Relaxed structures: Si0.125Ge0.875/Si on Si0.25Ge0.75(001)

Each layer is strained to the substrate's lattice, and an alloy is one quasirandom cell.

A superlattice of the two layers (Ge41Si55), relaxed in r2SCAN:
96
Lattice="7.9139 0 0 0 7.9139 0 0 0 32.8319" pbc="T T T"
Si 0.028 0.006 0.706
Ge 0.001 3.949 0.68
Ge 3.956 3.957 0.667
Ge 3.928 7.913 0.696
Si 1.957 0.004 2.081
Ge 5.958 0.004 2.079
Ge 1.983 3.952 2.1
Ge 5.93 3.952 2.099
Ge 2.002 1.947 3.502
Ge 5.911 1.973 3.525
Ge 5.941 5.94 3.505
Ge 1.971 5.966 3.481
Ge 0.004 1.975 4.916
Si 3.952 1.971 4.909
Ge 0.004 5.939 4.93
Ge 3.951 5.944 4.91
Ge 0 0.009 6.349
Ge 3.957 0.029 6.312
Ge 0.004 3.949 6.344
Ge 3.953 3.929 6.307
Ge 1.989 0.012 7.753
Ge 5.925 0.012 7.753
Ge 1.985 3.946 7.759
Ge 5.929 3.947 7.76
Ge 2.004 1.975 9.198
Ge 5.912 1.97 9.204
Ge 1.98 5.94 9.163
Ge 5.936 5.945 9.17
Ge 0.005 1.948 10.609
Si 3.954 1.973 10.587
Ge 3.954 5.941 10.584
Ge 0.006 5.966 10.607
Si 0.027 0.005 12.018
Ge 3.93 0.028 11.992
Ge 3.957 3.929 11.969
Ge 0 3.953 12.001
Si 1.96 0.009 13.38
Ge 5.956 0.01 13.38
Ge 1.988 3.947 13.407
Ge 5.926 3.947 13.408
Ge 2 1.943 14.809
Ge 5.913 1.97 14.836
Ge 5.933 5.943 14.801
Ge 1.98 5.969 14.776
Ge 0.006 1.973 16.232
Si 3.951 1.967 16.22
Ge 0.005 5.941 16.22
Ge 3.95 5.949 16.22
Si 3.956 0.027 17.58
Si 3.95 3.932 17.556
Si 0.006 3.958 17.587
Si 0 7.912 17.6
Si 1.982 0.004 18.91
Si 5.931 0.004 18.908
Si 1.984 3.953 18.903
Si 5.929 3.953 18.89
Si 1.978 1.98 20.236
Si 5.935 1.982 20.231
Si 1.985 5.934 20.228
Si 5.928 5.932 20.223
Si 7.913 5.934 21.547
Si 3.957 1.98 21.558
Si 7.913 1.981 21.558
Si 3.957 5.934 21.558
Si 3.957 0 22.882
Si -0.001 3.959 22.881
Si 3.957 3.957 22.883
Si 7.913 7.912 22.879
Si 1.978 -0.001 24.207
Si 5.935 -0.001 24.207
Si 1.978 3.958 24.207
Si 5.935 3.958 24.207
Si 1.978 1.98 25.533
Si 5.935 1.98 25.532
Si 1.979 5.934 25.534
Si 5.935 5.934 25.533
Si 3.958 1.981 26.861
Si 7.913 1.98 26.857
Si 3.958 5.932 26.861
Si 7.913 5.934 26.857
Si 0 0 28.178
Si 3.959 3.958 28.197
Si 7.911 3.957 28.185
Si 3.957 7.913 28.181
Si 1.972 3.958 29.513
Si 5.942 3.958 29.526
Si 1.977 7.913 29.502
Si 5.937 7.913 29.504
Si 1.974 1.973 30.83
Si 5.941 1.966 30.841
Si 1.972 5.941 30.834
Si 5.943 5.947 30.845
Si 3.952 1.971 32.144
Si 3.952 5.943 32.145
Si 0.006 1.946 32.168
Si 0.006 5.966 32.18
